Relaxed point defects in GeSr3Se4 (I-43m)

Each is one defect in a periodic cell, named by the atoms that it adds and removes. Nearby atoms may have rearranged, and its site needn't be the most stable one. Unless it was free, the lattice is the bulk crystal's, which may come from another functional.

As in place of one Se atom (AsGe8Se31Sr24, charge +1), relaxed in r2SCAN+rVV10:
64
Lattice="0 0 -12.2276 0 12.2276 0 12.2276 0 0" pbc="T T T"
Se 10.79 1.366 -10.862
Se 1.398 10.833 -10.857
Ge 1.533 1.429 -10.799
Sr 10.644 4.535 -10.756
Sr 4.612 4.57 -10.762
Se 7.614 4.575 -10.803
Ge 10.776 10.81 -10.84
Se 4.422 1.507 -10.723
Sr 7.635 1.525 -10.702
Se 1.494 4.492 -10.665
Sr 7.647 7.598 -10.722
Sr 1.518 7.653 -10.714
Se 10.699 7.668 -10.704
Sr 4.557 10.676 -10.702
Se 7.708 10.664 -10.719
Se 4.588 7.618 -10.581
Se 7.614 1.426 -7.653
Sr 4.613 1.463 -7.658
Sr 10.643 1.471 -7.693
Se 1.493 1.564 -7.738
Sr 1.918 4.556 -7.673
Se 9.823 4.567 -7.659
Se 4.569 10.598 -7.655
Sr 7.637 10.643 -7.671
Sr 1.525 10.699 -7.682
Se 10.702 10.657 -7.708
Ge 4.628 7.509 -7.637
Se 1.634 7.568 -7.643
Sr 10.709 7.636 -7.65
As 5.096 4.713 -7.517
Se 7.513 7.492 -7.523
Ge 7.463 5.11 -7.119
Se 1.633 4.585 -4.66
Ge 4.631 4.606 -4.724
Se 7.513 4.706 -4.736
Se 4.763 7.551 -4.673
Sr 1.519 1.514 -4.577
Sr 7.646 1.505 -4.632
Se 10.698 1.525 -4.556
Se 4.588 1.641 -4.61
Sr 10.71 4.578 -4.592
Se 10.68 7.629 -4.598
Sr 1.584 7.654 -4.575
Se 7.624 10.532 -4.565
Sr 4.559 10.68 -4.61
Sr 10.723 10.692 -4.56
Se 1.531 10.704 -4.515
Ge 7.488 7.833 -4.394
Se 7.625 7.663 -1.696
Sr 4.557 1.525 -1.555
Se 7.711 1.511 -1.566
Se 10.702 4.518 -1.571
Se 4.57 4.573 -1.629
Sr 7.639 4.559 -1.586
Sr 1.523 4.546 -1.529
Sr 4.559 7.62 -1.547
Se 1.531 7.71 -1.524
Sr 10.724 7.668 -1.536
Se 4.444 10.692 -1.537
Sr 7.65 10.726 -1.503
Ge 1.556 10.767 -1.468
Se 1.4 1.371 -1.399
Ge 10.774 1.393 -1.426
Se 10.802 10.844 -1.387

As in place of one Se atom (AsGe8Se31Sr24, charge +3), relaxed in r2SCAN+rVV10:
64
Lattice="0 0 -12.2276 0 12.2276 0 12.2276 0 0" pbc="T T T"
Ge 1.332 1.366 -10.861
Se 10.847 1.376 -10.853
Sr 4.624 4.489 -10.865
Se 1.418 10.826 -10.879
Se 7.595 4.589 -10.81
Sr 1.461 7.676 -10.799
Sr 4.593 10.717 -10.85
Se 4.561 1.511 -10.721
Sr 7.708 1.538 -10.691
Se 1.603 4.55 -10.672
Sr 10.681 4.551 -10.67
Se 10.711 7.741 -10.703
Se 7.759 10.666 -10.718
Ge 10.66 10.716 -10.733
Sr 7.705 7.591 -10.632
Se 4.556 7.606 -10.501
Ge 4.198 7.87 -8.007
Se 4.566 10.357 -7.755
Se 10.716 10.689 -7.784
Sr 4.624 1.364 -7.743
Se 1.602 1.556 -7.679
Sr 10.68 1.558 -7.679
Sr 1.546 4.573 -7.656
Sr 10.685 7.612 -7.662
Se 1.715 7.714 -7.723
Sr 7.707 10.609 -7.663
Sr 1.464 10.785 -7.744
Se 7.596 1.419 -7.639
Se 10.795 4.599 -7.628
Se 7.664 7.566 -7.448
Ge 7.167 5.121 -7.104
As 4.727 5.813 -6.4
Se 7.671 4.784 -4.659
Se 4.709 7.522 -4.706
Sr 1.461 1.426 -4.553
Sr 7.705 1.596 -4.637
Se 4.556 1.735 -4.624
Sr 10.688 4.567 -4.615
Se 10.656 7.646 -4.582
Sr 1.567 7.666 -4.563
Sr 4.601 10.618 -4.626
Se 7.655 10.592 -4.605
Se 1.567 10.674 -4.619
Sr 10.73 10.715 -4.588
Se 10.711 1.526 -4.488
Se 1.715 4.503 -4.512
Ge 7.866 7.727 -4.493
Ge 4.189 4.217 -4.359
Se 4.568 4.477 -1.88
Se 7.758 1.512 -1.562
Sr 7.71 4.564 -1.62
Se 1.568 7.61 -1.554
Sr 4.6 7.606 -1.609
Se 7.656 7.623 -1.639
Se 4.602 10.608 -1.623
Sr 4.593 1.379 -1.513
Ge 10.662 1.494 -1.511
Se 10.717 4.445 -1.539
Sr 10.731 7.642 -1.512
Sr 7.734 10.688 -1.542
Se 1.417 1.35 -1.403
Sr 1.464 4.485 -1.441
Ge 1.308 10.819 -1.41
Se 10.861 10.813 -1.417

As in place of one Se atom (AsGe8Se31Sr24, atomic moments summing to 0.6 μB), relaxed in r2SCAN+rVV10:
64
Lattice="0 0 -12.2276 0 12.2276 0 12.2276 0 0" pbc="T T T"
Se 10.83 1.382 -10.847
Se 1.384 10.821 -10.843
Ge 10.805 10.783 -10.781
Ge 1.485 1.498 -10.726
Se 4.471 1.525 -10.703
Sr 7.658 1.539 -10.693
Se 1.52 4.467 -10.707
Sr 4.594 4.577 -10.698
Se 7.633 4.592 -10.69
Sr 10.677 4.553 -10.712
Sr 7.656 7.624 -10.703
Sr 1.521 7.652 -10.696
Se 10.702 7.715 -10.708
Sr 4.55 10.701 -10.689
Se 7.705 10.691 -10.705
Se 4.597 7.63 -10.54
Se 1.521 1.521 -7.762
Sr 4.593 1.53 -7.652
Sr 10.679 1.517 -7.675
Sr 1.511 4.574 -7.651
Se 10.639 4.574 -7.655
Sr 1.533 10.685 -7.675
Sr 7.631 10.675 -7.655
Se 10.699 10.681 -7.732
Se 7.634 1.539 -7.637
Ge 4.711 7.445 -7.647
Se 1.625 7.617 -7.645
Sr 10.7 7.622 -7.637
Se 4.581 10.689 -7.644
Se 7.484 7.466 -7.54
As 4.816 4.778 -7.447
Ge 7.359 4.876 -7.351
Ge 4.729 4.571 -4.787
Se 7.476 4.674 -4.767
Sr 1.518 1.535 -4.578
Sr 7.657 1.517 -4.602
Se 4.596 1.691 -4.598
Se 1.613 4.582 -4.61
Sr 10.698 4.589 -4.605
Sr 1.605 7.638 -4.585
Se 4.788 7.594 -4.639
Se 10.703 7.646 -4.583
Se 7.635 10.549 -4.57
Sr 4.574 10.702 -4.599
Sr 10.724 10.692 -4.569
Se 10.701 1.518 -4.517
Ge 7.446 7.774 -4.472
Se 1.537 10.714 -4.512
Se 7.635 7.659 -1.671
Sr 7.63 4.572 -1.551
Sr 4.551 1.539 -1.526
Se 7.701 1.522 -1.538
Se 10.697 4.497 -1.547
Sr 1.531 4.555 -1.545
Se 4.58 4.584 -1.539
Sr 4.574 7.628 -1.528
Se 1.536 7.717 -1.514
Sr 10.724 7.658 -1.536
Se 4.496 10.705 -1.523
Sr 7.666 10.723 -1.505
Se 1.382 1.384 -1.407
Ge 10.807 1.442 -1.44
Ge 1.462 10.791 -1.435
Se 10.839 10.835 -1.392

As in place of one Se atom (AsGe8Se31Sr24, charge +2, atomic moments summing to 0.6 μB), relaxed in r2SCAN+rVV10:
64
Lattice="0 0 -12.2276 0 12.2276 0 12.2276 0 0" pbc="T T T"
Se 1.413 10.832 -10.882
Ge 1.343 1.378 -10.849
Se 10.844 1.38 -10.849
Sr 4.619 4.533 -10.798
Sr 1.49 7.674 -10.791
Sr 4.588 10.715 -10.827
Se 4.567 1.525 -10.704
Sr 7.703 1.543 -10.686
Se 1.578 4.544 -10.656
Se 7.62 4.591 -10.745
Sr 10.688 4.553 -10.672
Sr 7.68 7.601 -10.652
Se 10.707 7.742 -10.71
Se 7.775 10.675 -10.73
Ge 10.659 10.721 -10.73
Se 4.569 7.624 -10.585
Ge 4.288 7.884 -7.98
Se 10.711 10.7 -7.788
Sr 4.619 1.431 -7.696
Se 1.578 1.572 -7.685
Sr 10.688 1.557 -7.675
Sr 10.702 7.63 -7.667
Se 1.707 7.71 -7.713
Se 4.566 10.562 -7.749
Sr 7.681 10.651 -7.67
Sr 1.483 10.783 -7.738
Se 7.62 1.483 -7.638
Sr 1.568 4.592 -7.637
Se 10.788 4.606 -7.622
Se 7.64 7.567 -7.451
Ge 7.202 5.07 -7.158
As 4.722 5.644 -6.583
Se 4.669 7.39 -4.839
Se 7.641 4.78 -4.661
Sr 4.594 10.606 -4.657
Sr 1.489 1.437 -4.556
Se 4.568 1.644 -4.604
Sr 7.681 1.576 -4.628
Sr 10.703 4.56 -4.598
Sr 1.535 7.641 -4.587
Se 10.627 7.641 -4.586
Se 7.655 10.581 -4.607
Se 1.551 10.657 -4.607
Sr 10.725 10.712 -4.595
Se 10.707 1.518 -4.486
Se 1.708 4.515 -4.518
Ge 7.835 7.688 -4.536
Ge 4.286 4.247 -4.345
Se 4.567 4.48 -1.667
Se 7.655 7.621 -1.65
Se 7.774 1.499 -1.554
Sr 7.681 4.557 -1.577
Se 1.551 7.622 -1.571
Sr 4.594 7.571 -1.622
Se 4.601 10.603 -1.626
Sr 7.72 10.679 -1.55
Sr 4.588 1.401 -1.512
Ge 10.66 1.497 -1.506
Se 10.711 4.442 -1.528
Sr 10.726 7.634 -1.516
Se 1.413 1.346 -1.397
Sr 1.483 4.491 -1.445
Ge 1.311 10.819 -1.408
Se 10.852 10.808 -1.421

As in place of one Se atom (AsGe8Se31Sr24, charge -1), loosely relaxed in r2SCAN+rVV10:
64
Lattice="0 0 -12.2276 0 12.2276 0 12.2276 0 0" pbc="T T T"
Se 10.825 1.381 -10.839
Se 1.384 10.819 -10.839
Ge 10.83 10.822 -10.775
Se 4.56 1.532 -10.693
Sr 7.678 1.524 -10.709
Sr 10.71 4.545 -10.71
Se 1.534 4.555 -10.692
Sr 4.588 4.587 -10.675
Sr 7.65 7.646 -10.685
Sr 1.528 7.673 -10.709
Se 10.703 7.698 -10.707
Sr 4.548 10.707 -10.71
Se 7.7 10.699 -10.707
Se 7.644 4.594 -10.617
Se 4.599 7.642 -10.618
Ge 1.511 1.513 -10.29
As 1.529 1.526 -7.809
Sr 4.593 1.545 -7.652
Sr 10.696 1.518 -7.691
Sr 1.546 4.591 -7.653
Sr 10.682 7.634 -7.652
Sr 1.523 10.694 -7.691
Sr 7.637 10.678 -7.652
Se 10.686 10.682 -7.748
Se 7.639 1.616 -7.636
Se 10.579 4.59 -7.647
Ge 7.583 4.651 -7.57
Se 1.617 7.638 -7.635
Ge 4.658 7.574 -7.568
Se 4.595 10.581 -7.649
Se 4.729 4.727 -7.5
Se 7.508 7.505 -7.51
Sr 1.518 1.517 -4.677
Ge 4.64 4.628 -4.688
Se 7.511 4.719 -4.729
Se 4.725 7.51 -4.729
Ge 7.555 7.559 -4.675
Sr 7.643 1.55 -4.585
Se 4.591 1.627 -4.594
Se 1.625 4.59 -4.595
Sr 10.684 4.576 -4.597
Sr 1.554 7.639 -4.583
Se 10.616 7.635 -4.594
Se 7.636 10.61 -4.593
Sr 4.578 10.68 -4.6
Sr 10.704 10.703 -4.582
Se 10.692 1.522 -4.534
Se 1.524 10.688 -4.534
Se 1.358 1.352 -1.581
Se 4.581 4.577 -1.611
Sr 7.634 4.576 -1.556
Sr 4.577 7.631 -1.556
Se 7.639 7.638 -1.618
Ge 10.906 1.426 -1.456
Sr 4.517 1.522 -1.524
Se 7.645 1.525 -1.533
Sr 1.525 4.514 -1.526
Se 10.7 4.492 -1.538
Se 1.527 7.644 -1.533
Sr 10.712 7.656 -1.527
Se 4.496 10.697 -1.539
Sr 7.659 10.71 -1.526
Ge 1.431 10.893 -1.456
Se 10.835 10.831 -1.408
